Relaxed structures: In0.5625Ga0.4375As/In0.5Al0.1875Ga0.3125As on InP(001)

Each layer is strained to the substrate's lattice, and an alloy is one quasirandom cell.

A superlattice of the two layers (Al4As48Ga17In27), relaxed in r2SCAN:
96
Lattice="8.3226 0 0 0 8.3226 0 0 0 35.2668" pbc="T T T"
Ga 4.201 4.199 0.836
In 8.292 4.192 0.812
In 8.281 8.275 0.828
In 4.195 8.286 0.878
As 2.173 4.262 2.221
As 6.16 4.163 2.331
As 2.064 8.214 2.375
As 6.252 0.004 2.487
Ga 2.094 6.182 3.734
In 2.092 2.13 3.751
Ga 6.23 2.138 3.767
Ga 6.23 6.192 3.75
As 0.001 6.136 5.087
As 4.161 6.151 5.107
As 4.266 2.175 5.218
As 8.218 2.184 5.198
Ga 4.195 4.201 6.598
Ga 8.288 4.199 6.594
In 4.196 8.288 6.617
In 8.282 8.286 6.617
As 2.08 4.168 7.9
As 6.243 4.267 8.017
As 2.087 0.009 8.114
As 6.228 8.219 8.229
In 6.228 2.142 9.582
In 2.102 2.155 9.576
In 2.1 6.183 9.573
Ga 6.231 6.18 9.574
As 8.219 6.218 10.992
As 0.006 2.085 11.111
As 4.272 6.123 11.063
As 4.164 2.203 11.182
Ga 4.204 4.201 12.601
In 8.29 4.191 12.614
In 4.196 8.288 12.556
In 8.278 8.275 12.609
As 2.185 4.265 14.005
As 6.146 4.163 14.118
As 2.101 8.213 14.101
As 6.209 0.004 14.214
In 2.118 2.109 15.507
Ga 6.196 2.115 15.525
Ga 2.124 6.206 15.493
Ga 6.205 6.214 15.508
As 0.004 6.213 16.787
As 8.214 2.098 16.898
As 4.164 6.163 16.914
As 4.263 2.167 17.025
Ga 4.199 4.201 18.401
In 8.287 4.195 18.437
In 8.279 8.28 18.393
In 4.196 8.29 18.454
As 2.196 4.166 19.812
As 2.061 0.005 19.931
As 6.125 4.274 19.931
As 6.255 8.215 20.052
In 2.122 2.123 21.439
In 6.207 2.119 21.438
In 2.118 6.208 21.438
Al 6.207 6.208 21.442
As 8.217 6.129 22.841
As 0.003 2.188 22.954
As 4.269 6.243 22.955
As 4.165 2.076 23.065
Ga 8.288 4.193 24.341
In 8.289 8.289 24.347
Ga 4.19 4.19 24.355
Ga 4.197 8.29 24.369
As 2.074 4.269 25.654
As 6.242 4.169 25.758
As 2.185 8.217 25.76
As 6.138 0.003 25.867
In 2.109 2.116 27.158
Ga 6.205 2.121 27.166
Al 2.112 6.208 27.151
Al 6.214 6.214 27.161
As 0.001 6.249 28.437
As 4.164 6.123 28.541
As 8.212 2.069 28.557
As 4.265 2.189 28.659
In 4.195 8.283 30.043
Ga 4.202 4.196 30.074
In 8.287 4.197 30.055
In 8.276 8.281 30.091
As 2.179 4.163 31.46
As 2.098 0.003 31.571
As 6.148 4.27 31.58
As 6.208 8.212 31.694
In 2.132 2.118 33.085
In 6.2 2.113 33.088
In 2.127 6.208 33.084
Al 6.201 6.207 33.087
As 8.217 6.227 34.463
As 0.006 2.077 34.582
As 4.274 6.153 34.607
As 4.165 2.17 34.726
